Relaxed structures from a DFT study of a neutral Al atom on Si's site in clean Si(001)-2×1, with its top two layers of Ge

They can include metastable forms and reference structures, such as a clean host or a free molecule. Learned potentials proposed many of the starting structures, and made any amorphous part.

A slab (AlGe32H32Si191, net moment 0.8 μB), relaxed in r2SCAN+rVV10 with the first 64 atoms held:
256
Lattice="15.3748 0 0 0 15.3748 0 0 0 32.5" pbc="T T F"
H 1.133 1.922 6
H 2.711 1.922 6
H 4.977 1.922 6
H 6.554 1.922 6
H 8.82 1.922 6
H 10.398 1.922 6
H 12.664 1.922 6
H 14.242 1.922 6
H 1.133 5.766 6
H 2.711 5.766 6
H 4.977 5.766 6
H 6.554 5.766 6
H 8.82 5.766 6
H 10.398 5.766 6
H 12.664 5.766 6
H 14.242 5.766 6
H 1.133 9.609 6
H 2.711 9.609 6
H 4.977 9.609 6
H 6.554 9.609 6
H 8.82 9.609 6
H 10.398 9.609 6
H 12.664 9.609 6
H 14.242 9.609 6
H 1.133 13.453 6
H 2.711 13.453 6
H 4.977 13.453 6
H 6.554 13.453 6
H 8.82 13.453 6
H 10.398 13.453 6
H 12.664 13.453 6
H 14.242 13.453 6
Si 0 1.922 6.968
Si 3.844 1.922 6.968
Si 7.687 1.922 6.968
Si 11.531 1.922 6.968
Si 0 5.766 6.968
Si 3.844 5.766 6.968
Si 7.687 5.766 6.968
Si 11.531 5.766 6.968
Si 0 9.609 6.968
Si 3.844 9.609 6.968
Si 7.687 9.609 6.968
Si 11.531 9.609 6.968
Si 0 13.453 6.968
Si 3.844 13.453 6.968
Si 7.687 13.453 6.968
Si 11.531 13.453 6.968
Si 0 0 8.327
Si 3.844 0 8.327
Si 7.687 0 8.327
Si 11.531 0 8.327
Si 0 3.844 8.327
Si 3.844 3.844 8.327
Si 7.687 3.844 8.327
Si 11.531 3.844 8.327
Si 0 7.687 8.327
Si 3.844 7.687 8.327
Si 7.687 7.687 8.327
Si 11.531 7.687 8.327
Si 0 11.531 8.327
Si 3.844 11.531 8.327
Si 7.687 11.531 8.327
Si 11.531 11.531 8.327
Si 5.766 0 9.688
Si 9.609 0 9.683
Si 1.922 3.843 9.682
Si 5.766 3.844 9.688
Si 9.609 3.844 9.683
Si 13.454 3.843 9.687
Si 1.921 7.687 9.682
Si 5.766 7.687 9.688
Si 9.609 7.687 9.683
Si 13.453 7.687 9.687
Si 1.921 11.533 9.68
Si 5.766 11.531 9.688
Si 9.609 11.531 9.683
Si 13.454 11.533 9.685
Si 1.92 15.372 9.68
Si 13.454 15.372 9.685
Si 1.918 1.918 11.033
Si 5.767 1.922 11.049
Si 9.608 1.922 11.04
Si 13.457 1.918 11.042
Si 1.922 5.765 11.039
Si 5.766 5.766 11.049
Si 9.609 5.766 11.041
Si 13.453 5.765 11.048
Si 1.918 9.613 11.033
Si 5.766 9.609 11.048
Si 9.608 9.609 11.04
Si 13.457 9.613 11.042
Si 1.922 13.453 11.04
Si 5.766 13.453 11.048
Si 9.608 13.453 11.04
Si 13.452 13.453 11.049
Si 0.005 1.92 12.402
Si 3.832 1.916 12.393
Si 7.693 1.927 12.407
Si 11.532 1.917 12.394
Si 0.005 5.764 12.403
Si 3.839 5.765 12.403
Si 7.692 5.765 12.406
Si 11.527 5.765 12.404
Si 0.006 9.608 12.402
Si 3.832 9.615 12.393
Si 7.693 9.603 12.407
Si 11.532 9.615 12.393
Si 0.005 13.452 12.403
Si 3.839 13.453 12.403
Si 7.692 13.453 12.405
Si 11.525 13.453 12.405
Si 3.831 7.699 13.748
Si 11.531 7.699 13.749
Si 0.01 -0.001 13.762
Si 3.838 0.001 13.761
Si 7.697 0.002 13.764
Si 11.524 0.001 13.761
Si 0.006 3.841 13.762
Si 3.827 3.833 13.75
Si 7.694 3.847 13.77
Si 11.526 3.832 13.751
Si 0.011 7.687 13.762
Si 7.698 7.684 13.771
Si 0.004 11.529 13.762
Si 3.832 11.531 13.761
Si 7.692 11.529 13.762
Si 11.519 11.53 13.762
Si 1.926 0.001 15.138
Si 5.767 0.004 15.107
Si 9.611 0.004 15.141
Si 13.455 0 15.104
Si 1.919 3.845 15.137
Si 5.747 3.846 15.094
Si 9.623 3.848 15.13
Si 13.449 3.844 15.104
Si 1.927 7.685 15.137
Si 5.751 7.682 15.093
Si 9.63 7.681 15.127
Si 13.455 7.685 15.102
Si 1.918 11.53 15.137
Si 5.762 11.527 15.106
Si 9.604 11.525 15.141
Si 13.449 11.529 15.105
Si 5.719 5.765 16.429
Si 1.923 1.923 16.504
Si 5.769 1.929 16.458
Si 9.604 1.928 16.506
Si 13.452 1.922 16.456
Si 1.912 5.765 16.51
Si 9.66 5.766 16.479
Si 13.467 5.764 16.461
Si 1.92 9.607 16.503
Si 5.764 9.603 16.454
Si 9.603 9.6 16.504
Si 13.45 9.605 16.456
Si 1.921 13.453 16.503
Si 5.765 13.453 16.455
Si 9.608 13.452 16.502
Si 13.451 13.452 16.455
Si 3.87 1.927 17.838
Si 11.553 1.923 17.837
Si 15.35 1.922 17.838
Si 3.857 5.76 17.826
Al 7.667 5.761 17.849
Si 11.573 5.76 17.826
Si 15.352 5.769 17.839
Si 3.867 9.608 17.837
Si 7.657 9.612 17.847
Si 11.551 9.604 17.837
Si 15.348 9.605 17.838
Si 3.868 13.449 17.838
Si 11.554 13.447 17.839
Si 7.662 13.452 17.841
Si 15.348 13.457 17.839
Si 7.661 1.905 17.853
Si 3.867 0.001 19.19
Si 15.321 0.003 19.203
Si 3.9 3.846 19.205
Si 7.662 3.782 19.249
Si 11.578 3.842 19.202
Si 15.351 3.845 19.195
Si 3.868 7.683 19.19
Si 11.544 7.68 19.193
Si 15.319 7.688 19.206
Si 3.891 11.529 19.203
Si 7.66 11.535 19.192
Si 11.58 11.524 19.199
Si 15.347 11.531 19.19
Si 7.633 15.363 19.206
Si 11.552 15.373 19.191
Si 7.62 7.744 19.254
Si 1.911 0.003 20.478
Si 1.936 3.844 20.479
Si 9.628 3.808 20.501
Si 1.911 7.69 20.476
Si 9.589 7.695 20.493
Si 1.928 11.532 20.478
Si 9.618 11.515 20.476
Si 9.597 15.367 20.482
Si 13.426 0.001 20.633
Si 13.473 3.842 20.631
Si 13.421 7.689 20.633
Si 5.784 11.526 20.634
Si 13.472 11.529 20.631
Si 5.737 15.371 20.635
Si 5.784 3.817 20.654
Si 5.73 7.704 20.651
Si 1.925 1.923 21.815
Si 1.92 5.769 21.811
Si 9.605 5.753 21.808
Si 1.92 9.611 21.814
Si 9.626 9.61 21.84
Si 9.607 13.438 21.804
Si 1.916 13.456 21.809
Si 9.634 1.895 21.85
Si 5.75 1.906 22.045
Si 13.452 1.922 22.017
Si 5.763 5.762 22.017
Si 13.446 5.765 22.01
Si 5.749 9.619 22.043
Si 13.446 9.61 22.017
Si 5.76 13.449 22.021
Si 13.444 13.452 22.008
Ge 11.466 13.334 23.347
Ge 0.047 13.582 23.348
Ge 7.747 13.588 23.346
Ge 0.056 1.782 23.355
Ge 7.745 1.769 23.363
Ge 3.776 2.041 23.377
Ge 11.504 2.065 23.402
Ge 3.785 5.624 23.357
Ge 11.469 5.645 23.353
Ge 0.051 5.896 23.35
Ge 7.741 5.897 23.354
Ge 0.052 9.472 23.355
Ge 7.741 9.468 23.361
Ge 3.771 9.753 23.373
Ge 11.489 9.768 23.389
Ge 3.777 13.31 23.357
Ge 10.577 0.016 24.22
Ge 0.974 3.84 24.204
Ge 8.666 3.837 24.198
Ge 2.845 7.683 24.205
Ge 10.565 7.703 24.203
Ge 0.968 11.528 24.209
Ge 8.675 11.528 24.202
Ge 2.828 15.36 24.218
Ge 3.33 3.843 25.065
Ge 11.025 3.869 25.056
Ge 0.486 7.68 25.051
Ge 8.199 7.682 25.056
Ge 3.32 11.54 25.075
Ge 11.038 11.563 25.064
Ge 0.469 15.363 25.055
Ge 8.2 15.36 25.065

A slab (AlGe32H32Si191), relaxed in r2SCAN+rVV10 with the first 64 atoms held:
256
Lattice="15.3748 0 0 0 15.3748 0 0 0 32.5" pbc="T T F"
H 1.133 1.922 6
H 2.711 1.922 6
H 4.977 1.922 6
H 6.554 1.922 6
H 8.82 1.922 6
H 10.398 1.922 6
H 12.664 1.922 6
H 14.242 1.922 6
H 1.133 5.766 6
H 2.711 5.766 6
H 4.977 5.766 6
H 6.554 5.766 6
H 8.82 5.766 6
H 10.398 5.766 6
H 12.664 5.766 6
H 14.242 5.766 6
H 1.133 9.609 6
H 2.711 9.609 6
H 4.977 9.609 6
H 6.554 9.609 6
H 8.82 9.609 6
H 10.398 9.609 6
H 12.664 9.609 6
H 14.242 9.609 6
H 1.133 13.453 6
H 2.711 13.453 6
H 4.977 13.453 6
H 6.554 13.453 6
H 8.82 13.453 6
H 10.398 13.453 6
H 12.664 13.453 6
H 14.242 13.453 6
Si 0 1.922 6.968
Si 3.844 1.922 6.968
Si 7.687 1.922 6.968
Si 11.531 1.922 6.968
Si 0 5.766 6.968
Si 3.844 5.766 6.968
Si 7.687 5.766 6.968
Si 11.531 5.766 6.968
Si 0 9.609 6.968
Si 3.844 9.609 6.968
Si 7.687 9.609 6.968
Si 11.531 9.609 6.968
Si 0 13.453 6.968
Si 3.844 13.453 6.968
Si 7.687 13.453 6.968
Si 11.531 13.453 6.968
Si 0 0 8.327
Si 3.844 0 8.327
Si 7.687 0 8.327
Si 11.531 0 8.327
Si 0 3.844 8.327
Si 3.844 3.844 8.327
Si 7.687 3.844 8.327
Si 11.531 3.844 8.327
Si 0 7.687 8.327
Si 3.844 7.687 8.327
Si 7.687 7.687 8.327
Si 11.531 7.687 8.327
Si 0 11.531 8.327
Si 3.844 11.531 8.327
Si 7.687 11.531 8.327
Si 11.531 11.531 8.327
Si 1.922 0.001 9.684
Si 5.765 0.001 9.688
Si 9.61 -0.001 9.684
Si 13.453 -0.001 9.688
Si 1.922 3.846 9.684
Si 5.759 3.841 9.681
Si 9.616 3.838 9.676
Si 13.452 3.845 9.688
Si 1.922 7.688 9.684
Si 5.767 7.688 9.692
Si 9.608 7.686 9.688
Si 13.453 7.687 9.689
Si 1.922 11.53 9.684
Si 5.758 11.537 9.68
Si 9.615 11.534 9.677
Si 13.452 11.529 9.689
Si 1.923 1.923 11.041
Si 9.608 1.921 11.042
Si 13.453 1.922 11.048
Si 1.925 5.767 11.044
Si 5.769 5.754 11.042
Si 9.607 5.75 11.032
Si 1.924 9.609 11.044
Si 5.768 9.625 11.04
Si 9.606 9.621 11.035
Si 1.923 13.453 11.04
Si 5.767 13.454 11.05
Si 9.608 13.452 11.042
Si 13.452 13.452 11.049
Si 5.768 1.923 11.05
Si 13.45 5.766 11.053
Si 13.449 9.608 11.053
Si 0.005 1.922 12.404
Si 3.84 1.924 12.405
Si 7.693 1.909 12.41
Si 11.527 1.922 12.404
Si 7.694 5.717 12.375
Si 0.006 5.767 12.404
Si 3.845 5.772 12.406
Si 11.52 5.77 12.406
Si 0.004 9.607 12.404
Si 3.844 9.606 12.405
Si 11.519 9.603 12.407
Si 7.689 9.656 12.375
Si 0.005 13.451 12.404
Si 3.839 13.453 12.404
Si 7.692 13.464 12.41
Si 11.525 13.451 12.405
Si 0.006 -0.001 13.762
Si 3.834 0.001 13.763
Si 7.693 -0.001 13.765
Si 11.52 -0.001 13.762
Si 0.012 3.845 13.764
Si 3.842 3.848 13.763
Si 7.7 3.83 13.751
Si 11.525 3.846 13.762
Si 0.005 7.687 13.766
Si 3.816 7.689 13.78
Al 7.697 7.687 13.773
Si 11.534 7.687 13.781
Si 0.011 11.529 13.764
Si 3.841 11.529 13.762
Si 7.699 11.543 13.751
Si 11.525 11.528 13.762
Si 1.919 0 15.138
Si 5.763 0 15.108
Si 9.607 -0.001 15.141
Si 13.45 -0.001 15.105
Si 1.928 3.844 15.138
Si 5.774 3.85 15.104
Si 9.612 3.848 15.138
Si 13.456 3.844 15.105
Si 1.905 7.688 15.137
Si 5.708 7.689 15.141
Si 13.462 7.686 15.104
Si 1.927 11.53 15.137
Si 5.772 11.526 15.104
Si 9.611 11.523 15.138
Si 13.455 11.53 15.105
Si 9.659 7.685 15.18
Si 1.923 1.923 16.504
Si 5.766 1.926 16.454
Si 9.612 1.924 16.502
Si 13.454 1.922 16.456
Si 1.924 5.766 16.506
Si 5.752 5.767 16.468
Si 9.632 5.764 16.518
Si 13.454 5.765 16.46
Si 1.924 9.61 16.506
Si 5.75 9.61 16.468
Si 9.63 9.608 16.518
Si 13.454 9.609 16.459
Si 5.766 13.45 16.455
Si 9.612 13.448 16.501
Si 1.923 13.452 16.503
Si 13.454 13.452 16.457
Si 3.869 1.919 17.84
Si 7.664 1.926 17.836
Si 11.558 1.918 17.84
Si 15.351 1.924 17.839
Si 7.667 5.765 17.83
Si 15.353 5.76 17.84
Si 7.665 9.609 17.83
Si 15.351 9.614 17.839
Si 7.665 13.448 17.837
Si 3.868 13.455 17.84
Si 11.557 13.454 17.841
Si 15.352 13.45 17.839
Si 3.863 5.755 17.852
Si 11.565 5.752 17.855
Si 3.863 9.62 17.853
Si 11.566 9.619 17.854
Si 3.897 0 19.203
Si 7.666 0 19.188
Si 11.587 -0.001 19.204
Si 15.354 0 19.193
Si 3.861 3.835 19.204
Si 7.637 3.847 19.198
Si 11.564 3.834 19.207
Si 15.323 3.841 19.206
Si 3.899 7.687 19.201
Si 7.668 7.687 19.188
Si 11.588 7.686 19.203
Si 15.355 7.688 19.192
Si 3.86 11.538 19.205
Si 7.636 11.527 19.198
Si 11.564 11.538 19.206
Si 15.323 11.533 19.206
Si 1.936 0 20.481
Si 9.623 -0.001 20.477
Si 1.906 3.838 20.489
Si 9.597 3.841 20.479
Si 1.938 7.688 20.479
Si 9.624 7.686 20.477
Si 1.905 11.537 20.489
Si 9.597 11.529 20.478
Si 5.793 -0.001 20.631
Si 13.481 -0.001 20.635
Si 5.744 3.843 20.632
Si 13.436 3.837 20.643
Si 5.794 7.687 20.629
Si 13.481 7.686 20.633
Si 5.744 11.532 20.632
Si 13.435 11.536 20.643
Si 1.922 1.917 21.821
Si 9.609 1.92 21.814
Si 1.924 5.766 21.814
Si 9.611 5.765 21.812
Si 1.924 9.609 21.815
Si 9.612 9.607 21.812
Si 1.919 13.458 21.823
Si 9.61 13.452 21.811
Si 5.769 1.922 22.01
Si 13.459 1.916 22.021
Si 5.768 5.766 22.011
Si 13.456 5.765 22.017
Si 5.769 9.608 22.009
Si 13.457 9.608 22.014
Si 5.769 13.453 22.012
Si 13.459 13.457 22.024
Ge 3.795 1.782 23.356
Ge 11.478 1.782 23.355
Ge 0.058 2.052 23.365
Ge 7.742 2.06 23.357
Ge 0.058 5.627 23.358
Ge 7.744 5.63 23.354
Ge 3.792 5.898 23.355
Ge 11.478 5.903 23.354
Ge 3.795 9.47 23.355
Ge 11.479 9.471 23.354
Ge 0.058 9.743 23.357
Ge 7.744 9.747 23.353
Ge 0.057 13.318 23.369
Ge 7.745 13.319 23.354
Ge 3.793 13.587 23.356
Ge 11.475 13.589 23.354
Ge 8.661 0.002 24.193
Ge 2.876 3.84 24.194
Ge 10.558 3.843 24.189
Ge 0.98 7.685 24.196
Ge 8.661 7.689 24.191
Ge 2.877 11.527 24.192
Ge 10.558 11.529 24.192
Ge 0.984 15.372 24.208
Ge 3.352 -0.002 25.048
Ge 11.025 -0.001 25.046
Ge 0.512 3.842 25.048
Ge 8.195 3.845 25.043
Ge 3.344 7.685 25.044
Ge 11.025 7.687 25.045
Ge 0.515 11.525 25.049
Ge 8.194 11.531 25.042

A slab (AlGe32H32Si191), relaxed in r2SCAN+rVV10 with the first 64 atoms held:
256
Lattice="15.3748 0 0 0 15.3748 0 0 0 32.5" pbc="T T F"
H 1.133 1.922 6
H 2.711 1.922 6
H 4.977 1.922 6
H 6.554 1.922 6
H 8.82 1.922 6
H 10.398 1.922 6
H 12.664 1.922 6
H 14.242 1.922 6
H 1.133 5.766 6
H 2.711 5.766 6
H 4.977 5.766 6
H 6.554 5.766 6
H 8.82 5.766 6
H 10.398 5.766 6
H 12.664 5.766 6
H 14.242 5.766 6
H 1.133 9.609 6
H 2.711 9.609 6
H 4.977 9.609 6
H 6.554 9.609 6
H 8.82 9.609 6
H 10.398 9.609 6
H 12.664 9.609 6
H 14.242 9.609 6
H 1.133 13.453 6
H 2.711 13.453 6
H 4.977 13.453 6
H 6.554 13.453 6
H 8.82 13.453 6
H 10.398 13.453 6
H 12.664 13.453 6
H 14.242 13.453 6
Si 0 1.922 6.968
Si 3.844 1.922 6.968
Si 7.687 1.922 6.968
Si 11.531 1.922 6.968
Si 0 5.766 6.968
Si 3.844 5.766 6.968
Si 7.687 5.766 6.968
Si 11.531 5.766 6.968
Si 0 9.609 6.968
Si 3.844 9.609 6.968
Si 7.687 9.609 6.968
Si 11.531 9.609 6.968
Si 0 13.453 6.968
Si 3.844 13.453 6.968
Si 7.687 13.453 6.968
Si 11.531 13.453 6.968
Si 0 0 8.327
Si 3.844 0 8.327
Si 7.687 0 8.327
Si 11.531 0 8.327
Si 0 3.844 8.327
Si 3.844 3.844 8.327
Si 7.687 3.844 8.327
Si 11.531 3.844 8.327
Si 0 7.687 8.327
Si 3.844 7.687 8.327
Si 7.687 7.687 8.327
Si 11.531 7.687 8.327
Si 0 11.531 8.327
Si 3.844 11.531 8.327
Si 7.687 11.531 8.327
Si 11.531 11.531 8.327
Si 1.922 0 9.684
Si 5.765 0.001 9.688
Si 9.61 -0.001 9.684
Si 13.453 -0.001 9.688
Si 1.923 3.846 9.684
Si 5.76 3.841 9.681
Si 9.616 3.838 9.676
Si 13.453 3.845 9.688
Si 1.922 7.688 9.684
Si 5.766 7.688 9.692
Si 9.608 7.686 9.688
Si 13.452 7.687 9.689
Si 1.922 11.53 9.684
Si 5.758 11.536 9.68
Si 9.615 11.534 9.676
Si 13.452 11.528 9.689
Si 1.923 1.923 11.04
Si 9.608 1.921 11.041
Si 13.453 1.922 11.049
Si 1.925 5.767 11.044
Si 5.769 5.754 11.042
Si 9.607 5.75 11.033
Si 1.924 9.609 11.044
Si 5.768 9.625 11.04
Si 9.606 9.621 11.034
Si 1.922 13.452 11.041
Si 5.767 13.454 11.05
Si 9.608 13.451 11.042
Si 13.452 13.451 11.049
Si 5.768 1.923 11.05
Si 13.45 5.766 11.052
Si 13.449 9.608 11.053
Si 0.006 1.922 12.404
Si 3.84 1.924 12.405
Si 7.693 1.909 12.41
Si 11.526 1.922 12.404
Si 7.693 5.717 12.375
Si 0.005 5.767 12.404
Si 3.845 5.771 12.407
Si 11.521 5.77 12.406
Si 0.004 9.607 12.404
Si 3.843 9.606 12.405
Si 11.519 9.603 12.407
Si 7.69 9.656 12.375
Si 0.005 13.451 12.404
Si 3.84 13.453 12.404
Si 7.692 13.464 12.41
Si 11.526 13.451 12.405
Si 0.011 -0.001 13.763
Si 3.84 0.001 13.762
Si 7.699 -0.001 13.766
Si 11.526 -0.001 13.762
Si 0.006 3.844 13.763
Si 3.836 3.847 13.764
Si 7.694 3.83 13.751
Si 11.519 3.846 13.763
Si 0.011 7.687 13.767
Si 3.822 7.689 13.779
Al 7.705 7.687 13.773
Si 11.541 7.687 13.78
Si 0.005 11.529 13.763
Si 3.835 11.529 13.763
Si 7.693 11.543 13.75
Si 11.519 11.527 13.764
Si 1.927 0 15.138
Si 5.769 0.001 15.108
Si 13.456 0 15.105
Si 1.92 3.845 15.138
Si 5.767 3.85 15.104
Si 9.604 3.848 15.138
Si 13.45 3.844 15.105
Si 1.913 7.687 15.137
Si 5.716 7.689 15.139
Si 13.468 7.687 15.103
Si 1.919 11.53 15.138
Si 5.766 11.526 15.105
Si 9.602 11.523 15.137
Si 13.449 11.529 15.105
Si 9.615 15.373 15.141
Si 9.668 7.684 15.181
Si 1.923 1.922 16.504
Si 5.766 1.926 16.455
Si 9.612 1.924 16.502
Si 13.454 1.922 16.457
Si 1.924 5.765 16.507
Si 5.75 5.768 16.466
Si 9.631 5.763 16.519
Si 13.454 5.765 16.458
Si 1.923 9.609 16.506
Si 5.749 9.608 16.469
Si 9.63 9.608 16.517
Si 13.454 9.608 16.46
Si 5.765 13.45 16.454
Si 9.611 13.447 16.502
Si 1.923 13.452 16.504
Si 13.453 13.452 16.456
Si 3.869 1.924 17.84
Si 7.665 1.921 17.837
Si 11.557 1.923 17.841
Si 15.352 1.919 17.84
Si 7.664 5.77 17.83
Si 15.351 5.765 17.839
Si 7.665 9.603 17.831
Si 15.352 9.609 17.84
Si 3.869 13.45 17.84
Si 11.557 13.449 17.84
Si 7.663 13.453 17.836
Si 15.35 13.455 17.838
Si 11.566 5.747 17.855
Si 3.864 5.75 17.852
Si 3.861 9.624 17.854
Si 11.563 9.624 17.855
Si 3.867 -0.001 19.193
Si 7.636 -0.001 19.199
Si 15.323 -0.001 19.204
Si 3.891 3.836 19.214
Si 7.666 3.848 19.187
Si 11.595 3.834 19.217
Si 15.353 3.842 19.196
Si 3.867 7.686 19.193
Si 7.636 7.686 19.198
Si 11.556 7.686 19.192
Si 15.323 7.686 19.203
Si 3.891 11.539 19.215
Si 7.667 11.527 19.188
Si 11.594 11.539 19.217
Si 15.354 11.533 19.196
Si 11.556 15.373 19.193
Si 1.909 0 20.481
Si 9.597 -0.001 20.477
Si 1.932 3.84 20.488
Si 9.623 3.844 20.477
Si 1.91 7.687 20.48
Si 9.597 7.686 20.477
Si 1.931 11.538 20.488
Si 9.623 11.532 20.478
Si 5.743 -0.001 20.632
Si 13.43 -0.001 20.635
Si 5.794 3.842 20.632
Si 13.486 3.836 20.644
Si 5.743 7.686 20.631
Si 13.429 7.687 20.633
Si 5.793 11.53 20.632
Si 13.485 11.535 20.644
Si 1.919 1.919 21.82
Si 9.609 1.922 21.81
Si 1.924 5.766 21.817
Si 9.611 5.765 21.813
Si 1.922 9.611 21.814
Si 9.611 9.608 21.81
Si 1.92 13.458 21.823
Si 9.609 13.453 21.814
Si 5.768 1.921 22.013
Si 13.458 1.915 22.024
Si 5.768 5.764 22.01
Si 13.456 5.765 22.014
Si 5.767 9.608 22.011
Si 13.456 9.608 22.017
Si 5.768 13.451 22.011
Si 13.459 13.456 22.022
Ge 0.057 1.779 23.367
Ge 7.745 1.787 23.354
Ge 3.791 2.051 23.355
Ge 11.475 2.054 23.352
Ge 3.794 5.622 23.357
Ge 11.478 5.625 23.355
Ge 0.056 5.903 23.358
Ge 7.743 5.903 23.355
Ge 0.057 9.471 23.358
Ge 7.744 9.473 23.353
Ge 3.79 9.739 23.353
Ge 11.476 9.742 23.353
Ge 3.795 13.31 23.358
Ge 11.478 13.313 23.356
Ge 0.057 13.594 23.368
Ge 7.742 13.59 23.357
Ge 0.975 3.843 24.195
Ge 8.662 3.846 24.193
Ge 2.875 7.68 24.192
Ge 10.557 7.683 24.192
Ge 0.977 11.53 24.196
Ge 8.662 11.531 24.192
Ge 2.878 15.368 24.199
Ge 10.553 15.371 24.191
Ge 8.191 0.001 25.044
Ge 3.34 3.838 25.044
Ge 11.027 3.84 25.044
Ge 0.513 7.686 25.047
Ge 8.194 7.689 25.042
Ge 3.342 11.524 25.044
Ge 11.026 11.527 25.044
Ge 0.517 -0.001 25.06
